Relaxed structures from a DFT study of Sb on Se's site in free-standing monolayer InSe

They can include metastable forms and reference structures, such as a clean host or a free molecule. Learned potentials proposed many of the starting structures, and made any amorphous part.

A slab (In72SbSe71, charge -2, net moment 1 μB), relaxed in r2SCAN+rVV10:
144
Lattice="24.0428 0 0 -12.0214 20.8217 0 0 0 21" pbc="T T F"
Se 8.009 2.314 7.539
Se 12.028 2.314 7.53
Se 6.001 5.778 7.543
Se 10.019 5.784 7.523
Se 14.033 5.782 7.53
Se -3.999 9.246 7.542
Se 4.006 9.249 7.538
Se 8.015 9.254 7.522
Se 12.025 9.256 7.519
Se 16.035 9.251 7.528
Se -6.007 12.726 7.528
Se -1.999 12.719 7.541
Se 2.007 12.72 7.542
Se 6.014 12.73 7.53
Se 10.021 12.732 7.53
Se 14.026 12.731 7.529
Se -8.017 16.206 7.543
Se -4.009 16.201 7.542
Se 0.005 16.198 7.541
Se 4.018 16.202 7.549
Se -2.006 19.67 7.542
Se 2.015 19.67 7.55
Se 3.969 2.323 7.616
Se 16.043 2.312 7.551
Se 20.078 2.323 7.63
Se -1.992 5.743 7.625
Se 1.994 5.746 7.615
Se 18.045 5.778 7.552
Se 0.003 9.229 7.571
Se 8.021 16.208 7.551
Se 12.023 16.209 7.554
Se -10.047 19.695 7.626
Se -6.032 19.68 7.572
Se 6.034 19.678 7.584
Se 10.047 19.696 7.631
Se 0.003 2.316 7.743
In 8.009 0.006 8.825
In 12.024 0.004 8.813
In 16.039 0.006 8.839
In 6.003 3.466 8.832
In 10.019 3.47 8.801
In 14.033 3.469 8.809
In 18.046 3.468 8.843
In -3.997 6.935 8.84
In 4 6.936 8.832
In 8.01 6.938 8.8
In 12.024 6.941 8.796
In 16.039 6.937 8.811
In -6.004 10.41 8.804
In -2 10.403 8.825
In 2.007 10.403 8.824
In 6.011 10.411 8.8
In 10.02 10.413 8.796
In 14.029 10.413 8.797
In -8.011 13.888 8.804
In -4.005 13.882 8.809
In 0.004 13.881 8.814
In 4.012 13.882 8.813
In 8.018 13.888 8.809
In 12.024 13.892 8.812
In -10.017 17.363 8.841
In -6.016 17.358 8.826
In -2.002 17.355 8.814
In 2.009 17.355 8.82
In 6.021 17.358 8.839
In 10.023 17.365 8.845
In 3.992 0.011 8.889
In 20.053 0.01 8.897
In 0.002 6.922 8.887
In -2.006 3.474 9.036
In 2.017 3.479 9.025
In -12.019 20.818 9.035
In 8.018 0.004 11.613
In 12.023 0.002 11.602
In 16.03 0.004 11.627
In 6.028 3.469 11.616
In 10.027 3.472 11.588
In 14.021 3.471 11.596
In 18.02 3.471 11.627
In 8.016 6.941 11.588
In 12.023 6.942 11.583
In 16.033 6.941 11.599
In -4.011 6.957 11.623
In 4.014 6.957 11.616
In -6.011 10.418 11.591
In -2.004 10.412 11.614
In 2.009 10.412 11.613
In 6.017 10.417 11.587
In 10.021 10.411 11.583
In 14.027 10.411 11.584
In -8.008 13.877 11.591
In -4.005 13.882 11.598
In 0.003 13.882 11.602
In 4.01 13.881 11.601
In 8.014 13.877 11.596
In 12.024 13.885 11.6
In -10.005 17.339 11.625
In -6.01 17.35 11.615
In 10.012 17.34 11.629
In -2.001 17.353 11.602
In 2.006 17.352 11.608
In 6.015 17.35 11.627
In 4.003 0.005 11.678
In 20.044 0.005 11.687
In 0.003 6.934 11.676
In 0.003 0.082 11.839
In -1.931 3.431 11.84
In 1.938 3.433 11.827
Se 4.101 2.313 12.946
Se 8.05 2.318 12.884
Se 12.022 2.317 12.874
Se 15.998 2.32 12.896
Se 6.029 5.794 12.879
Se 10.024 5.788 12.862
Se 14.02 5.79 12.866
Se 18.019 5.796 12.894
Se -2.043 5.867 12.949
Se 2.05 5.865 12.946
Se -4.023 9.285 12.889
Se 0.003 9.287 12.9
Se 4.029 9.283 12.883
Se 8.022 9.257 12.861
Se 12.023 9.255 12.86
Se 16.026 9.261 12.866
Se -6.009 12.725 12.871
Se -2.002 12.734 12.878
Se 2.007 12.733 12.879
Se 6.014 12.722 12.873
Se 10.02 12.717 12.867
Se 14.03 12.718 12.866
Se -7.995 16.164 12.89
Se -3.998 16.19 12.879
Se 0.001 16.195 12.879
Se 4.001 16.188 12.885
Se 8.004 16.164 12.897
Se 12.026 16.177 12.895
Se -5.981 19.65 12.902
Se -1.995 19.663 12.88
Se 1.995 19.663 12.886
Se 5.986 19.65 12.915
Se 19.948 2.313 12.957
Se -9.966 19.589 12.951
Se 9.973 19.59 12.957
Sb 0.011 2.319 13.481

A slab (In72SbSe71, charge -2, net moment 1 μB), relaxed in r2SCAN+rVV10:
144
Lattice="24.0428 0 0 -12.0214 20.8217 0 0 0 21" pbc="T T F"
Se 8.001 2.31 7.546
Se 12.019 2.309 7.531
Se 16.036 2.31 7.545
Se 5.997 5.775 7.55
Se 10.011 5.78 7.528
Se 14.027 5.78 7.527
Se -4.004 9.244 7.547
Se 3.998 9.243 7.546
Se 8.008 9.249 7.528
Se 16.03 9.249 7.528
Se 12.019 9.252 7.519
Se -6.012 12.723 7.531
Se -2.005 12.715 7.548
Se 2 12.715 7.548
Se 6.006 12.723 7.53
Se 10.016 12.726 7.527
Se 14.022 12.727 7.528
Se -8.021 16.201 7.547
Se -4.016 16.197 7.548
Se -0.003 16.192 7.543
Se 4.01 16.197 7.546
Se 8.016 16.201 7.545
Se -2.013 19.665 7.548
Se 2.008 19.665 7.546
Se 3.965 2.321 7.626
Se 20.072 2.322 7.624
Se -1.994 5.743 7.625
Se 1.99 5.742 7.627
Se 18.04 5.775 7.551
Se -0.003 9.227 7.575
Se 12.018 16.205 7.55
Se -10.048 19.692 7.627
Se -6.035 19.675 7.575
Se 6.03 19.675 7.577
Se 10.044 19.691 7.623
Se -0.004 2.311 7.739
In 8.003 0.001 8.831
In 12.019 -0.001 8.814
In 16.033 0.002 8.831
In 5.997 3.465 8.841
In 10.012 3.466 8.805
In 14.026 3.466 8.806
In 18.039 3.464 8.841
In -4.001 6.931 8.84
In 3.997 6.931 8.841
In 8.004 6.934 8.808
In 12.019 6.937 8.796
In 16.033 6.934 8.809
In -6.01 10.407 8.807
In -2.005 10.399 8.832
In 2 10.399 8.831
In 6.004 10.406 8.805
In 10.014 10.409 8.796
In 14.024 10.409 8.797
In -8.016 13.883 8.807
In -4.011 13.878 8.815
In -0.003 13.877 8.819
In 4.006 13.878 8.815
In 8.012 13.882 8.806
In 12.019 13.887 8.809
In 2.003 17.35 8.819
In -10.022 17.36 8.84
In -6.021 17.355 8.832
In -2.008 17.35 8.819
In 6.015 17.353 8.831
In 10.017 17.36 8.841
In 3.991 0.007 8.893
In 20.05 0.007 8.891
In -0.002 6.921 8.892
In 2.006 3.47 9.032
In 22.03 3.471 9.03
In 12.018 20.812 9.031
In 8.013 0 11.62
In 12.02 -0.002 11.603
In 16.024 0.001 11.619
In 6.024 3.467 11.624
In 10.022 3.468 11.592
In 14.016 3.468 11.593
In 18.013 3.466 11.624
In 8.01 6.937 11.596
In 12.019 6.939 11.584
In 16.028 6.938 11.597
In -4.016 6.953 11.624
In 4.012 6.953 11.624
In -2.009 10.408 11.621
In 2.004 10.408 11.62
In 6.011 10.414 11.592
In 10.016 10.408 11.584
In 14.022 10.408 11.585
In 18.026 10.415 11.594
In -4.011 13.878 11.604
In -0.003 13.879 11.607
In 4.005 13.879 11.603
In 8.009 13.873 11.593
In 12.019 13.88 11.597
In 16.03 13.873 11.594
In -10.011 17.336 11.624
In -6.015 17.347 11.621
In -2.006 17.349 11.607
In 2.001 17.349 11.607
In 6.01 17.346 11.619
In 10.005 17.336 11.624
In 4 0.001 11.683
In 20.041 0.001 11.681
In -0.002 6.932 11.682
In -0.004 0.078 11.835
In -1.935 3.427 11.833
In 1.93 3.428 11.836
Se 8.046 2.315 12.891
Se 12.019 2.314 12.874
Se 15.991 2.314 12.891
Se 19.943 2.309 12.95
Se 6.025 5.791 12.892
Se 10.022 5.785 12.865
Se 14.016 5.785 12.865
Se 18.013 5.791 12.891
Se -4.03 9.28 12.891
Se -0.002 9.283 12.909
Se 4.025 9.28 12.891
Se 8.018 9.256 12.865
Se 12.019 9.252 12.86
Se 16.02 9.256 12.866
Se -6.015 12.721 12.877
Se -2.008 12.731 12.885
Se 2.003 12.731 12.884
Se 6.01 12.721 12.874
Se 10.015 12.714 12.865
Se 14.023 12.715 12.866
Se -8.003 16.161 12.892
Se -4.003 16.187 12.884
Se -0.002 16.193 12.883
Se 3.998 16.187 12.885
Se 7.997 16.16 12.891
Se 12.019 16.173 12.891
Se -5.986 19.647 12.91
Se 5.981 19.647 12.905
Se -1.998 19.66 12.884
Se 1.993 19.66 12.884
Se 4.095 2.309 12.952
Se -2.049 5.86 12.95
Se 2.044 5.862 12.951
Se -9.973 19.586 12.95
Se 9.968 19.585 12.952
Sb -0.003 2.31 13.481

A slab (In72SbSe71, charge +1), relaxed in HSE06:
144
Lattice="24.2335 0 0 -12.1167 20.9868 0 0 0 21" pbc="T T F"
Se 8.085 2.326 7.833
Se 12.117 2.326 7.823
Se 16.149 2.326 7.834
Se 6.064 5.833 7.834
Se 10.099 5.828 7.819
Se 14.135 5.828 7.82
Se 18.17 5.833 7.835
Se -4.037 9.337 7.834
Se 4.038 9.337 7.834
Se 8.077 9.33 7.819
Se 12.117 9.328 7.811
Se 16.157 9.33 7.82
Se -6.053 12.829 7.823
Se -2.017 12.824 7.842
Se 2.018 12.824 7.842
Se 6.053 12.829 7.822
Se 10.095 12.825 7.819
Se 14.138 12.825 7.819
Se -8.069 16.32 7.833
Se -4.039 16.325 7.842
Se 0 16.323 7.837
Se 4.039 16.326 7.842
Se 8.069 16.32 7.833
Se 12.117 16.318 7.834
Se -2.021 19.82 7.842
Se 2.022 19.82 7.842
Se 4.058 2.325 7.91
Se 20.177 2.325 7.913
Se -2.022 5.849 7.913
Se 2.023 5.849 7.91
Se 0 9.326 7.862
Se -10.082 19.808 7.91
Se -6.06 19.822 7.862
Se 6.06 19.822 7.862
Se 10.082 19.808 7.911
Se 0.001 2.332 8.054
In 8.09 0.002 9.104
In 12.117 0.001 9.091
In 16.144 0.002 9.105
In 2.082 3.534 9.141
In 6.112 3.52 9.109
In 10.11 3.502 9.079
In 14.124 3.502 9.079
In 18.122 3.521 9.11
In 22.154 3.533 9.142
In 4.085 7.031 9.109
In 8.094 7.005 9.079
In 12.117 7.001 9.071
In 16.139 7.005 9.08
In 20.148 7.031 9.11
In -2.027 10.503 9.105
In 2.027 10.503 9.105
In 6.068 10.503 9.079
In 10.102 10.491 9.071
In 14.132 10.491 9.071
In 18.166 10.502 9.079
In -4.04 13.991 9.091
In 0 13.995 9.095
In 4.04 13.991 9.091
In 8.075 13.979 9.079
In 12.117 13.973 9.079
In 16.159 13.979 9.079
In 10.09 17.432 9.109
In 14.144 17.432 9.109
In -6.054 17.478 9.104
In -2.016 17.487 9.095
In 2.016 17.487 9.096
In 6.054 17.478 9.105
In 12.117 20.915 9.141
In 0.001 7.031 9.152
In -8.047 20.969 9.151
In 8.048 20.969 9.152
In 8.098 0 11.905
In 12.117 0 11.891
In 16.135 0 11.906
In 6.164 3.526 11.903
In 10.124 3.505 11.879
In 14.109 3.505 11.88
In 18.068 3.526 11.904
In 0.001 7.036 11.945
In 8.105 7.012 11.88
In 12.117 7.004 11.871
In 16.128 7.012 11.881
In 4.116 7.074 11.904
In 20.116 7.075 11.904
In -2.029 10.511 11.906
In 2.029 10.512 11.906
In 6.077 10.514 11.879
In 10.104 10.49 11.87
In 14.129 10.49 11.871
In 18.156 10.514 11.879
In -4.039 13.992 11.891
In 0 13.999 11.895
In 4.039 13.992 11.891
In 8.07 13.965 11.879
In 12.117 13.96 11.88
In 16.163 13.965 11.879
In 10.069 17.383 11.904
In 14.165 17.384 11.903
In -6.048 17.472 11.905
In -2.013 17.486 11.894
In 2.013 17.486 11.895
In 6.048 17.472 11.906
In -8.044 20.967 11.944
In 8.044 20.967 11.945
In 2.251 3.632 11.997
In 21.982 3.632 12.001
In 12.117 20.72 11.997
Sb 0 2.332 12.909
Se 12.117 2.331 13.148
Se 10.11 5.834 13.135
Se 14.124 5.834 13.135
Se 8.087 9.337 13.134
Se 12.117 9.328 13.131
Se 16.146 9.337 13.135
Se -6.057 12.827 13.148
Se 6.057 12.826 13.148
Se 10.094 12.813 13.134
Se 14.139 12.813 13.135
Se 4.176 2.332 13.189
Se 8.135 2.33 13.167
Se 16.098 2.329 13.168
Se 20.056 2.331 13.189
Se 2.088 5.949 13.189
Se 6.094 5.851 13.161
Se 18.139 5.851 13.162
Se -2.088 5.95 13.189
Se -4.065 9.379 13.167
Se 0 9.363 13.175
Se 4.065 9.379 13.167
Se -2.019 12.838 13.153
Se 2.019 12.838 13.153
Se -8.047 16.275 13.167
Se -4.028 16.318 13.153
Se 0 16.323 13.154
Se 4.028 16.318 13.153
Se 8.047 16.275 13.167
Se 12.117 16.282 13.16
Se -10.028 19.703 13.189
Se 10.028 19.702 13.189
Se -6.029 19.804 13.174
Se -2.009 19.815 13.153
Se 2.009 19.815 13.153
Se 6.028 19.804 13.175

A slab (In72SbSe71, net moment 1 μB), relaxed in HSE06:
144
Lattice="24.2335 0 0 -12.1167 20.9868 0 0 0 21" pbc="T T F"
Se 8.079 2.328 7.805
Se 12.117 2.327 7.792
Se 16.155 2.328 7.805
Se 6.055 5.827 7.812
Se 10.096 5.828 7.789
Se 14.137 5.828 7.789
Se 18.179 5.827 7.812
Se -4.036 9.33 7.805
Se 0 9.313 7.839
Se 4.036 9.33 7.805
Se 8.076 9.327 7.789
Se 12.117 9.327 7.782
Se 16.158 9.327 7.789
Se -6.054 12.828 7.792
Se -2.017 12.822 7.809
Se 2.018 12.822 7.809
Se 6.054 12.828 7.792
Se 10.097 12.827 7.789
Se 14.137 12.827 7.789
Se -8.074 16.324 7.805
Se -4.041 16.326 7.809
Se 0 16.323 7.806
Se 4.041 16.326 7.809
Se 8.074 16.324 7.805
Se 12.117 16.328 7.812
Se -6.07 19.828 7.839
Se -2.023 19.821 7.809
Se 2.023 19.821 7.809
Se 6.071 19.828 7.839
Se 4.033 2.331 7.867
Se 20.201 2.331 7.868
Se -2.016 5.825 7.868
Se 2.016 5.825 7.868
Se -10.1 19.826 7.867
Se 10.1 19.826 7.867
Se 0 2.332 8.038
In 10.102 3.499 9.047
In 14.131 3.499 9.047
In 8.082 6.998 9.049
In 12.117 6.997 9.038
In 16.151 6.998 9.048
In -6.061 10.497 9.047
In 6.062 10.497 9.047
In 10.099 10.493 9.038
In 14.135 10.493 9.038
In -8.076 13.987 9.047
In 8.076 13.986 9.047
In 12.117 13.986 9.048
In 4.04 -0.001 9.121
In 8.081 0.003 9.072
In 12.117 0.001 9.057
In 16.153 0.003 9.072
In 20.194 -0.001 9.121
In 6.077 3.501 9.077
In 18.157 3.501 9.077
In 0 6.996 9.121
In 4.051 7.009 9.077
In 20.183 7.009 9.077
In -2.023 10.495 9.072
In 2.023 10.495 9.072
In -4.039 13.991 9.057
In 0 13.992 9.062
In 4.04 13.991 9.057
In -6.059 17.485 9.072
In -2.018 17.488 9.061
In 2.019 17.488 9.062
In 6.059 17.485 9.072
In 10.092 17.472 9.077
In 14.142 17.472 9.077
In 2.069 3.526 9.183
In 22.165 3.526 9.183
In 12.117 20.929 9.183
In 10.116 3.501 11.845
In 14.118 3.501 11.845
In 8.092 7.004 11.847
In 12.117 7 11.837
In 16.141 7.004 11.847
In 6.07 10.507 11.845
In 10.101 10.491 11.837
In 14.132 10.491 11.837
In 18.163 10.508 11.845
In 8.072 13.974 11.845
In 12.117 13.975 11.847
In 16.162 13.974 11.845
In 8.091 0.001 11.871
In 12.117 0 11.857
In 16.143 0.001 11.871
In 6.122 3.506 11.873
In 18.111 3.506 11.873
In 0 7.007 11.921
In 4.078 7.047 11.873
In 20.155 7.047 11.873
In -2.026 10.504 11.872
In 2.027 10.504 11.872
In -4.039 13.991 11.857
In 0 13.995 11.86
In 4.039 13.991 11.857
In 10.073 17.429 11.873
In 14.161 17.429 11.873
In -6.053 17.478 11.871
In -2.016 17.487 11.86
In 2.016 17.487 11.86
In 6.053 17.478 11.872
In -8.068 20.981 11.92
In 8.068 20.981 11.921
In 2.157 3.577 12.003
In 22.077 3.577 12.003
In 12.117 20.828 12.002
Se 8.127 2.331 13.127
Se 12.117 2.331 13.11
Se 16.106 2.331 13.127
Se 6.085 5.845 13.118
Se 10.108 5.833 13.099
Se 14.126 5.833 13.099
Se 18.149 5.845 13.118
Se 8.086 9.334 13.099
Se 12.117 9.327 13.094
Se 16.148 9.334 13.099
Se -4.063 9.37 13.127
Se 0 9.359 13.134
Se 4.063 9.37 13.127
Se -6.058 12.825 13.11
Se -2.02 12.837 13.117
Se 2.02 12.837 13.117
Se 6.058 12.825 13.11
Se 10.095 12.815 13.099
Se 14.138 12.815 13.099
Se -8.053 16.28 13.127
Se -4.029 16.317 13.117
Se 0 16.323 13.117
Se 4.029 16.317 13.117
Se 8.053 16.28 13.127
Se 12.117 16.293 13.118
Se -6.031 19.805 13.134
Se -2.009 19.815 13.117
Se 2.01 19.815 13.117
Se 6.031 19.805 13.134
Sb 0 2.332 13.218
Se 4.164 2.327 13.181
Se 20.07 2.328 13.181
Se -2.078 5.94 13.181
Se 2.078 5.94 13.181
Se -10.031 19.715 13.181
Se 10.031 19.715 13.181

A slab (In72SbSe71, net moment 1 μB), relaxed in HSE06:
144
Lattice="24.2335 0 0 -12.1167 20.9868 0 0 0 21" pbc="T T F"
Se 8.076 2.328 7.818
Se 12.116 2.326 7.804
Se 16.156 2.328 7.818
Se 6.052 5.826 7.827
Se 10.095 5.828 7.8
Se 14.138 5.828 7.8
Se 18.181 5.826 7.827
Se -4.036 9.328 7.818
Se 4.035 9.328 7.818
Se 8.075 9.326 7.8
Se 12.116 9.327 7.792
Se 16.158 9.326 7.8
Se -6.054 12.828 7.804
Se -2.018 12.821 7.821
Se 2.017 12.821 7.821
Se 6.054 12.828 7.804
Se 10.096 12.827 7.8
Se 14.136 12.827 7.8
Se -8.076 16.326 7.818
Se -4.042 16.326 7.821
Se 0 16.323 7.817
Se 4.041 16.326 7.821
Se 8.075 16.326 7.818
Se 12.116 16.33 7.828
Se -2.024 19.821 7.821
Se 2.023 19.821 7.821
Se 4.031 2.33 7.878
Se 20.201 2.33 7.878
Se -2.015 5.824 7.877
Se 2.014 5.824 7.878
Se 0 9.31 7.855
Se -10.1 19.827 7.878
Se -6.073 19.829 7.855
Se 6.072 19.829 7.855
Se 10.099 19.827 7.878
Se 0 2.332 8.06
In 12.116 6.997 9.048
In 10.098 10.493 9.048
In 14.135 10.493 9.048
In 4.035 0.001 9.136
In 8.08 0.003 9.085
In 12.116 0 9.068
In 16.153 0.003 9.085
In 20.197 0.001 9.135
In 6.072 3.499 9.09
In 10.101 3.498 9.058
In 14.132 3.498 9.058
In 18.161 3.499 9.09
In -4.047 7.007 9.09
In -0.001 6.992 9.135
In 4.047 7.007 9.09
In 8.081 6.997 9.06
In 16.152 6.997 9.06
In -6.061 10.496 9.058
In -2.024 10.494 9.085
In 2.023 10.494 9.085
In 6.06 10.496 9.057
In -8.077 13.987 9.058
In -4.04 13.991 9.068
In 0 13.992 9.073
In 4.039 13.991 9.068
In 8.076 13.987 9.058
In 12.116 13.987 9.06
In -10.092 17.476 9.091
In -6.06 17.485 9.085
In -2.019 17.488 9.073
In 2.018 17.488 9.073
In 6.059 17.485 9.085
In 10.091 17.476 9.091
In 2.071 3.528 9.2
In 22.162 3.528 9.199
In 12.116 20.927 9.2
In 12.116 7 11.847
In 10.101 10.491 11.847
In 14.132 10.491 11.847
In 8.09 0 11.884
In 12.116 0 11.868
In 16.143 0 11.884
In 6.122 3.505 11.887
In 10.116 3.501 11.856
In 14.117 3.501 11.856
In 18.111 3.505 11.886
In 0 7.002 11.935
In 4.077 7.047 11.886
In 8.092 7.004 11.858
In 16.14 7.004 11.859
In 20.156 7.047 11.886
In -2.027 10.504 11.884
In 2.026 10.503 11.884
In 6.07 10.508 11.856
In 18.162 10.508 11.856
In -4.039 13.991 11.868
In 0 13.995 11.872
In 4.039 13.991 11.868
In 8.071 13.973 11.856
In 12.116 13.974 11.859
In 16.162 13.973 11.856
In 10.072 17.43 11.887
In 14.161 17.429 11.887
In -6.053 17.477 11.884
In -2.016 17.486 11.872
In 2.015 17.486 11.872
In 6.052 17.477 11.884
In -8.071 20.983 11.935
In 8.071 20.983 11.935
In 2.167 3.583 12.015
In 22.065 3.583 12.015
In 12.117 20.815 12.016
Se 8.128 2.331 13.139
Se 12.116 2.331 13.122
Se 16.105 2.331 13.139
Se 6.084 5.844 13.129
Se 10.107 5.833 13.11
Se 14.126 5.833 13.11
Se 18.149 5.844 13.129
Se 8.086 9.334 13.11
Se 12.116 9.327 13.105
Se 16.147 9.334 13.11
Se -4.064 9.371 13.139
Se 0 9.356 13.145
Se 4.063 9.371 13.139
Se -6.058 12.825 13.122
Se -2.02 12.836 13.129
Se 2.019 12.836 13.129
Se 6.058 12.825 13.122
Se 10.095 12.814 13.11
Se 14.138 12.814 13.11
Se -8.053 16.279 13.14
Se -4.029 16.317 13.129
Se 0 16.323 13.129
Se 4.029 16.317 13.129
Se 8.052 16.28 13.139
Se 12.116 16.293 13.13
Se -6.033 19.806 13.145
Se -2.01 19.815 13.129
Se 2.009 19.815 13.129
Se 6.033 19.806 13.145
Sb 0 2.332 13.208
Se 4.164 2.327 13.2
Se 20.07 2.327 13.199
Se -2.079 5.939 13.199
Se 2.078 5.94 13.199
Se -10.031 19.714 13.2
Se 10.031 19.715 13.199

A slab (In72SbSe71, charge -1), relaxed in HSE06:
144
Lattice="24.2335 0 0 -12.1167 20.9868 0 0 0 21" pbc="T T F"
Se 12.117 2.33 7.541
Se 10.094 5.829 7.539
Se 14.14 5.829 7.539
Se 8.075 9.326 7.539
Se 12.117 9.328 7.533
Se 16.159 9.326 7.539
Se -6.056 12.827 7.541
Se 6.056 12.827 7.541
Se 10.098 12.829 7.539
Se 14.136 12.829 7.539
Se 4.004 2.341 7.629
Se 8.07 2.33 7.554
Se 16.164 2.33 7.555
Se 20.23 2.341 7.63
Se -2.009 5.795 7.63
Se 2.01 5.795 7.629
Se 6.049 5.825 7.56
Se 18.185 5.824 7.561
Se -4.033 9.322 7.555
Se 0 9.307 7.582
Se 4.033 9.322 7.554
Se -2.018 12.82 7.555
Se 2.018 12.82 7.555
Se -8.08 16.331 7.554
Se -4.043 16.327 7.554
Se 0 16.323 7.552
Se 4.043 16.327 7.555
Se 8.08 16.331 7.554
Se 12.117 16.334 7.56
Se -10.123 19.847 7.629
Se -6.076 19.831 7.581
Se -2.025 19.823 7.555
Se 2.025 19.823 7.555
Se 6.076 19.831 7.582
Se 10.123 19.847 7.629
Se 0 2.332 7.734
In 8.07 0.003 8.817
In 12.117 0.001 8.801
In 16.164 0.003 8.817
In 6.047 3.493 8.827
In 10.093 3.495 8.794
In 14.14 3.495 8.794
In 18.186 3.493 8.827
In -4.029 6.989 8.827
In 4.029 6.989 8.827
In 8.07 6.991 8.797
In 12.117 6.994 8.787
In 16.164 6.991 8.797
In -6.054 10.492 8.794
In -2.018 10.485 8.817
In 2.018 10.485 8.817
In 6.054 10.492 8.794
In 10.096 10.495 8.787
In 14.138 10.495 8.787
In -8.077 13.997 8.794
In -4.039 13.991 8.801
In 0 13.989 8.805
In 4.039 13.991 8.801
In 8.077 13.997 8.794
In 12.117 14.001 8.797
In -10.098 17.502 8.827
In -6.065 17.495 8.817
In -2.021 17.49 8.805
In 2.021 17.49 8.805
In 6.065 17.495 8.817
In 10.098 17.502 8.827
In 4.024 0.009 8.874
In 20.21 0.009 8.875
In 0 6.979 8.875
In -2.022 3.499 9.01
In 2.022 3.499 9.01
In -12.117 20.984 9.01
In 8.081 0.002 11.616
In 12.117 0.001 11.6
In 16.153 0.002 11.616
In 6.072 3.494 11.622
In 10.103 3.496 11.592
In 14.131 3.496 11.592
In 18.162 3.494 11.622
In -4.042 7.01 11.622
In 4.042 7.01 11.622
In 8.076 6.995 11.595
In 12.117 6.996 11.585
In 16.158 6.995 11.595
In -6.06 10.499 11.592
In -2.022 10.495 11.616
In 2.023 10.495 11.616
In 6.06 10.5 11.592
In 10.098 10.493 11.584
In 14.136 10.493 11.585
In -8.073 13.987 11.592
In -4.039 13.991 11.6
In 0 13.992 11.604
In 4.039 13.991 11.6
In 8.074 13.987 11.592
In 12.117 13.994 11.595
In -10.087 17.48 11.622
In -6.059 17.486 11.616
In -2.019 17.489 11.604
In 2.019 17.489 11.604
In 6.059 17.486 11.616
In 10.087 17.479 11.622
In 4.035 0.002 11.675
In 20.198 0.002 11.676
In 0 6.992 11.676
In 0 0.087 11.827
In -1.944 3.454 11.828
In 1.944 3.455 11.828
Se 10.104 5.832 12.842
Se 14.13 5.832 12.842
Se 8.083 9.332 12.842
Se 12.117 9.328 12.838
Se 16.15 9.332 12.842
Se 10.096 12.819 12.842
Se 14.137 12.819 12.842
Se 4.127 2.326 12.923
Se 8.112 2.333 12.866
Se 12.117 2.333 12.851
Se 16.122 2.333 12.867
Se 20.107 2.326 12.923
Se 6.075 5.839 12.864
Se 18.159 5.839 12.864
Se -2.058 5.909 12.923
Se 2.059 5.909 12.923
Se -4.057 9.356 12.866
Se 0 9.362 12.881
Se 4.057 9.357 12.866
Se -6.059 12.825 12.85
Se -2.021 12.836 12.858
Se 2.021 12.836 12.858
Se 6.059 12.825 12.85
Se -8.062 16.293 12.866
Se -4.031 16.317 12.858
Se 0 16.323 12.857
Se 4.031 16.317 12.858
Se 8.062 16.293 12.866
Se 12.117 16.305 12.864
Se -10.048 19.748 12.922
Se 10.048 19.747 12.923
Se -6.029 19.804 12.881
Se -2.01 19.817 12.858
Se 2.01 19.817 12.859
Se 6.029 19.804 12.881
Sb 0 2.332 13.467
